Relaxed point defects in Ca4Ba3Br2H12 (P-6)

Each is one defect in a periodic cell, named by the atoms that it adds and removes. Nearby atoms may have rearranged, and its site needn't be the most stable one. Unless it was free, the lattice is the bulk crystal's, which may come from another functional.

Na in place of one Ca atom (Ba9Br6Ca11H36Na, charge +1), loosely relaxed in r2SCAN:
63
Lattice="10.0691 0 0 5.0346 8.7201 0 0 0 11.8071" pbc="T T T"
Ba 6.742 0.788 0.014
Ba 2.364 2.113 0.004
Br 9.919 5.772 0.025
H 13.31 6.698 0.157
Br 4.965 2.973 1.842
Ca 9.161 3.319 1.932
H 11.544 3.828 1.854
H 4.839 7.21 1.864
H 7.421 5.696 1.957
Ca 8.456 7.779 1.984
H 10.917 8.036 1.972
Ca 12.112 6.092 2.122
H 1.716 0.77 2.212
H 8.499 1.036 2.151
H 5.566 7.226 2.151
H 13.109 7.511 3.813
Ba 6.531 0.866 3.925
Ba 2.49 2.577 3.936
H 7.718 3.277 3.912
H 3.254 5.081 3.86
Br 9.893 5.75 3.916
H 6.913 7.56 3.907
H 3.972 0.318 3.953
H 10.032 2.363 3.953
Ba 6.02 5.223 3.979
Ca 10.037 0.112 4.061
H 1.509 0.756 5.882
H 8.603 0.964 5.862
Br 4.992 2.887 5.902
Ca 9.164 3.451 5.908
H 11.528 3.92 5.875
H 7.644 5.432 5.9
Ca 12.499 6.215 5.869
H 4.864 6.965 5.867
Ca 8.432 7.73 5.902
H 10.948 8.013 5.866
Ca 5.015 8.677 7.722
H 3.998 0.323 7.843
Ba 6.554 0.859 7.848
H 3.286 5.056 7.785
Ba 6.011 5.229 7.848
H 7.029 7.535 7.797
H 13.052 7.521 7.764
H 10.008 2.284 7.854
Ba 2.457 2.572 7.855
H 7.736 3.275 7.875
Br 10.046 5.761 7.87
H 1.66 0.72 9.596
Ca 12.48 6.196 9.601
H 4.786 6.831 9.631
H 8.504 0.929 9.672
Ca 9.155 3.43 9.827
H 7.644 5.488 9.796
Ca 8.508 7.731 9.763
H 11.046 8.011 9.841
Br 4.957 2.902 9.927
H 11.659 3.906 9.963
Na 5.006 8.663 11.04
H 9.895 2.194 11.73
Ba 6.068 5.38 11.715
H 4.158 0.238 11.781
H 7.693 3.311 11.796
H 7.014 7.805 11.753

Na in place of one Ca atom (Ba9Br6Ca11H36Na, charge +3), loosely relaxed in r2SCAN:
63
Lattice="10.0691 0 0 5.0346 8.7201 0 0 0 11.8071" pbc="T T T"
Ba 2.378 2.467 0.007
H 4.106 0.331 0.05
H 3.22 5.331 0.076
H 6.98 7.763 0.253
H 13.735 7.371 0.447
H 9.781 1.865 0.608
H 13.817 7.831 1.076
Br 4.988 2.922 1.94
Ca 8.666 7.635 1.939
H 11.118 8.01 1.903
Ca 9.114 3.672 1.997
H 11.494 3.822 2.001
H 7.613 5.514 1.98
H 0.893 1.096 2.082
Ca 12.255 6.015 2.073
H 1.469 0.574 2.224
H 13.585 7.756 3.138
H 6.933 7.661 3.745
H 9.946 2.191 3.831
H 4.015 0.325 3.855
Ba 6.591 0.809 3.937
H 7.714 3.298 3.887
Ba 5.996 5.278 3.949
Ba 2.469 2.604 3.997
H 3.213 5.163 3.991
Br 10.014 5.807 3.983
Ca 0.045 0.02 4.473
H 1.647 0.745 5.933
H 8.572 0.934 5.943
Br 5.028 2.883 5.896
Ca 9.109 3.472 5.945
H 11.482 3.869 5.934
H 7.608 5.5 5.896
H 4.788 6.962 5.932
H 11.032 8.021 5.876
Ca 8.483 7.745 5.954
Ca 12.429 6.102 6.063
H 9.98 2.279 7.844
H 4.035 0.287 7.887
Ba 6.57 0.836 7.885
Ba 2.457 2.487 7.874
H 7.702 3.326 7.853
H 3.245 4.973 7.867
Ba 5.959 5.284 7.877
Br 9.995 5.81 7.883
H 13.049 7.456 7.883
H 6.982 7.61 7.881
Ca 15.017 8.69 7.982
Ca 9.082 3.518 9.729
Ca 12.425 6.057 9.693
H 1.682 0.774 9.759
H 8.591 1.054 9.767
H 7.603 5.539 9.841
Ca 8.482 7.776 9.841
Br 4.98 2.913 9.902
H 11.468 3.804 9.863
H 4.716 6.934 9.85
H 11.134 8.017 9.932
Na 0.143 0.06 11.142
Ba 6.73 0.917 11.783
H 7.774 3.377 11.79
Ba 6.021 5.353 11.795
Br 10.032 5.757 11.799

Na in place of one Ca atom (Ba9Br6Ca11H36Na, atomic moments summing to 0.3 μB), loosely relaxed in r2SCAN:
63
Lattice="10.0691 0 0 5.0346 8.7201 0 0 0 11.8071" pbc="T T T"
H 9.888 2.274 0.017
H 13.199 7.475 0.026
Na 10.002 0.061 0.714
Br 5.016 2.885 1.871
H 11.51 3.852 1.929
H 7.614 5.586 1.936
Ca 12.527 6.217 1.947
H 10.941 8.113 1.915
H 1.793 0.696 2.041
Ca 9.148 3.499 1.955
H 8.504 1.112 2.096
H 4.891 6.877 2.096
Ca 8.562 7.692 2.203
Ba 6.597 0.87 3.933
Ba 2.479 2.562 3.909
H 7.758 3.325 3.911
H 3.294 5.055 3.9
Ba 6.015 5.258 3.924
Br 10.085 5.779 3.923
H 4.04 0.329 3.994
H 10.036 2.274 3.964
H 13.105 7.542 3.961
H 7.06 7.558 4.018
Ca 5.033 8.688 4.195
H 1.587 0.759 5.892
H 8.601 0.993 5.885
Br 5.012 2.906 5.868
Ca 9.189 3.446 5.897
H 11.551 3.902 5.876
H 7.677 5.446 5.875
Ca 12.543 6.239 5.899
H 4.884 6.915 5.881
Ca 8.479 7.718 5.894
H 10.992 8.03 5.878
H 4.045 0.325 7.764
Ba 6.6 0.871 7.81
Ba 2.487 2.566 7.84
H 7.761 3.321 7.841
H 3.295 5.056 7.847
Ba 6.012 5.257 7.82
Br 10.087 5.78 7.842
H 7.061 7.55 7.811
H 10.048 2.292 7.886
H 13.106 7.545 7.893
Ca 5.039 8.699 8.12
H 8.504 1.119 9.647
Ca 8.572 7.689 9.571
H 1.824 0.699 9.688
H 4.871 6.815 9.661
Ca 9.152 3.484 9.821
H 11.516 3.862 9.823
H 7.622 5.572 9.816
Ca 12.544 6.216 9.837
H 10.944 8.107 9.836
Br 5.019 2.888 9.866
Ba 6.827 0.925 11.762
Ba 2.378 2.501 11.765
H 7.701 3.45 11.784
H 3.262 5.004 11.787
Ba 5.93 5.451 11.765
Br 10.031 5.845 11.788
H 7.745 8.171 11.792
H 8.589 8.692 11.783

Na in place of one Ca atom (Ba9Br6Ca11H36Na, charge +2, atomic moments summing to 0.2 μB), loosely relaxed in r2SCAN:
63
Lattice="10.0691 0 0 5.0346 8.7201 0 0 0 11.8071" pbc="T T T"
H 4.089 0.331 0.042
Br 10.032 5.736 0.013
H 9.961 2.232 0.139
H 3.256 5.299 0.116
H 7.007 7.72 0.205
H 13.554 7.669 0.635
H 13.649 8.155 1.3
Br 5.017 2.909 1.949
Ca 8.644 7.605 1.916
H 11.031 7.983 1.938
H 0.78 1.139 1.986
Ca 9.108 3.563 1.961
H 11.487 3.797 2.011
H 7.626 5.457 1.974
H 1.372 0.606 2.131
Ca 12.245 6.03 2.114
H 6.779 7.687 3.54
H 3.961 0.259 3.889
Ba 6.569 0.809 3.929
H 9.983 2.228 3.918
H 7.73 3.282 3.944
H 3.279 5.01 3.917
H 13.172 7.456 3.888
Ba 2.472 2.532 3.988
Ba 6.046 5.242 3.966
Br 9.975 5.77 3.957
Ca 9.981 0.015 4.399
H 1.576 0.688 5.927
Br 5.03 2.875 5.896
H 11.522 3.865 5.885
H 7.643 5.503 5.895
Ca 12.495 6.16 5.937
H 4.909 6.966 5.946
H 10.957 8.017 5.9
H 8.59 0.959 5.982
Ca 9.148 3.453 5.952
Ca 8.518 7.72 6.009
H 3.298 5.017 7.812
H 13.084 7.484 7.831
H 4.036 0.308 7.886
Ba 6.591 0.839 7.891
H 10.027 2.272 7.873
Ba 2.491 2.521 7.854
H 7.751 3.294 7.872
Ba 6.027 5.254 7.87
Br 10.045 5.773 7.882
H 7.046 7.584 7.898
Ca 15.077 8.678 7.92
H 1.727 0.78 9.734
H 8.573 1.013 9.732
Ca 12.491 6.104 9.669
Ca 9.141 3.44 9.818
H 11.566 3.87 9.836
H 4.789 6.905 9.771
Ca 8.505 7.768 9.835
Br 5.016 2.919 9.874
H 7.642 5.514 9.852
H 11.097 7.993 9.903
Na 0.132 0.088 11.144
Ba 6.706 0.875 11.798
Ba 2.452 2.543 11.785
H 7.72 3.341 11.805
Ba 6.026 5.348 11.782

Na in place of one Ca atom (Ba18Br12Ca23H72Na, charge -1), relaxed in r2SCAN:
126
Lattice="10.0691 0 -7.8714 -5.0346 8.7201 -7.8714 5.0346 8.7201 7.8714" pbc="T T T"
Na 5.033 8.71 -15.215
Ba 6.031 5.266 -11.786
Ba 1.553 9.566 -11.783
Ba 7.515 11.294 -11.781
H 3.042 7.525 -11.741
H 7.055 7.575 -11.741
Ca 5.033 8.709 -11.7
H 5.004 11.026 -11.741
H 7.674 5.465 -9.826
Ca 2.454 6.213 -9.823
H 4.908 6.968 -9.803
Ca 8.484 7.72 -9.823
H 0.904 8.045 -9.827
H 6.604 9.468 -9.807
H 3.587 9.687 -9.805
Ca 4.164 12.19 -9.823
H 6.521 12.616 -9.821
H 7.746 3.335 -7.865
H 3.327 5.048 -7.866
Ba 6.031 5.277 -7.865
Br 0.003 5.815 -7.868
Br 10.056 5.798 -7.868
H 3.059 7.519 -7.85
H 7.05 7.596 -7.85
H -0.978 9.049 -7.864
H 9.059 9.06 -7.868
Ba 1.562 9.56 -7.865
Ba 7.507 11.289 -7.869
H 2.716 12.019 -7.867
H 8.333 13.745 -7.866
Br 5.044 14.514 -7.868
H 9.936 2.286 -7.845
H -2.982 7.676 -7.845
Ca 5.033 8.708 -7.83
H 4.987 11.01 -7.85
H 8.148 16.165 -7.845
Br 5.076 2.878 -5.924
Ca 9.183 3.441 -5.883
H 1.492 3.908 -5.929
H 7.653 5.474 -5.891
Ca 2.459 6.216 -5.898
H 4.906 6.958 -5.894
Ca 8.48 7.725 -5.9
Ca -1.605 7.751 -5.883
H 10.966 8.042 -5.93
H 0.922 8.06 -5.89
H 6.613 9.474 -5.891
H 3.579 9.692 -5.891
Br -0.037 11.587 -5.922
Br 10.06 11.659 -5.925
Ca 4.16 12.183 -5.898
H 6.523 12.593 -5.893
H 2.647 14.18 -5.927
Ca 7.522 14.935 -5.883
H 8.555 1.055 -5.72
H -3.358 9.487 -5.718
H 9.902 15.586 -5.72
Ba 2.491 2.574 -3.978
Ba 11.621 9.574 -3.98
Ba 0.992 13.981 -3.979
H 7.753 3.311 -3.886
H 3.327 5.064 -3.944
Ba 6.027 5.273 -3.928
Br 0.003 5.807 -3.931
Br 10.064 5.804 -3.932
H 3.058 7.527 -3.921
H 7.046 7.588 -3.921
Ca 5.034 8.709 -3.895
H -1.001 9.053 -3.885
H 9.046 9.052 -3.944
Ba 1.561 9.567 -3.926
H 4.997 11.012 -3.921
Ba 7.514 11.286 -3.923
H 2.73 12.011 -3.94
H 8.349 13.763 -3.888
Br 5.036 14.517 -3.931
H 1.745 0.79 -2.163
H 13.538 9.821 -2.163
H -0.179 15.518 -2.161
Br 4.998 2.89 -1.954
Ca -0.885 3.428 -1.977
H 1.485 3.862 -1.978
H 7.662 5.477 -1.956
Ca 2.457 6.187 -1.951
Ca 12.569 6.224 -1.978
H 4.899 6.943 -1.962
Ca 8.507 7.736 -1.95
H 0.923 8.049 -1.956
H 11.011 8.059 -1.975
H 6.633 9.474 -1.96
H 3.571 9.711 -1.961
Br 10.095 11.586 -1.954
Br 0.013 11.651 -1.955
Ca 4.142 12.203 -1.95
H 6.519 12.602 -1.954
H 2.61 14.21 -1.975
Ca 3.419 16.479 -1.976
Ba 2.397 2.435 -0.014
H 3.29 5.008 -0.004
Ba 6.01 5.269 -0.001
H 3.054 7.523 0.001
H 7.055 7.589 0.003
H 9.115 9.05 -0.003
Ba 1.564 9.583 -0.004
Ba 11.788 9.564 -0.011
H 4.996 11.02 0.003
Ba 7.528 11.276 -0.006
H 2.7 12.072 -0.006
Ba 0.919 14.13 -0.011
Ca 5.035 8.711 0.071
H 4.895 6.928 1.926
H 6.651 9.479 1.925
H 3.561 9.725 1.923
H 1.471 3.85 1.964
Ca 2.459 6.194 1.957
Ca 8.5 7.735 1.956
H 11.026 8.054 1.965
Ca 4.144 12.201 1.955
H 2.605 14.227 1.964
H 3.311 5.051 3.895
H 3.041 7.535 3.912
H 7.049 7.569 3.914
H 9.063 9.046 3.891
H 5.015 11.025 3.911
H 2.729 12.031 3.891
Ca 5.035 8.71 4.101
